Computed properties of ZrCr5MoP4 (Amm2)

ZrCr5MoP4 was derived from ZrCr6P4 (P-6m2; itself a constructed crystal) by replacing 16.7% of the Cr by Mo in an ordered pattern.

The geometry is from PBEsol (GPAW, 550 eV cutoff) under symmetry constraints. Values from the machine-learned potential SevenNet-l3i5 and r2SCAN (VASP) follow a separate relaxation.

Computing times, on virtual CPUs of a shared Intel Xeon server
Method | k-points | One run
PBEsol (GPAW) | 5×5×9 | 4.7 min on 8 CPUs
r2SCAN (VASP) | 5×5×9 | not given
v2-sregTM (VASP) | 5×5×9 | not given
SevenNet-l3i5 | n/a | under 1 s on 1 CPU
PBEsol+DMFT (w2dynamics) | 10×6×6 | not given
One run is the wall time to compute the 11-atom cell from scratch, at fixed geometry with those k-points, plus any analysis of its bands, orbitals and charges, which differs between methods. DMFT's k-points and times are for primitive cells, which can have fewer atoms, and one run covers its bands and all the iterations of its loop.

A machine-learned potential finds that this structure, once disturbed, distorts and gains at least 6 meV per atom. The formation energy's elemental references include orthorhombic P. The spins were started parallel, and another order may lie lower.

The crystal is orthorhombic (Amm2). Its primitive cell in fractional coordinates:
a, b, c = 7.054, 7.054, 3.208 Å; α, β, γ = 90°, 90°, 119.35°
P 0.3297 0.6703 0
P 0.8155 0.1845 0.5
P 0.3551 0.1668 0.5
P 0.8332 0.6449 0.5
Mo 0.5388 0.4612 0
Cr 0.9285 0.4561 0
Cr 0.5439 0.0715 0
Cr 0.1997 0.8003 0.5
Cr 0.5978 0.8014 0.5
Cr 0.1986 0.4022 0.5
Zr 0.9925 0.0075 0

Property | Method and value
Formation energy (eV/atom) | PBEsol gives −0.663, SevenNet-l3i5 gives −0.640
Spin moment per atom (μB) | PBEsol gives 0.15, r2SCAN gives 0.91
Volume per atom (Å³) | PBEsol gives 12.65, SevenNet-l3i5 gives 13.04
Bulk modulus (GPa) | SevenNet-l3i5 gives 176

It has no band gap in PBEsol, and the states at the Fermi level are mainly Cr d. Dynamical mean-field theory (PBEsol+DMFT in w2dynamics; U = 4.5 eV and J = 0.7 eV on Cr d; U = 3.2 eV and J = 0.53 eV on Mo d; a static U of 2 eV on P p) describes the paramagnet at 600 K. Such results depend on U and J, and some true Mott insulators stay metals. The paramagnet is a Fermi liquid. It has a mass enhancement of 1.6 and unscreened d moments of up to 0.8 μB.

At 0 K, SevenNet-l3i5 finds it unstable, with imaginary vibration in a supercell of 44 atoms (down to 95i cm⁻¹).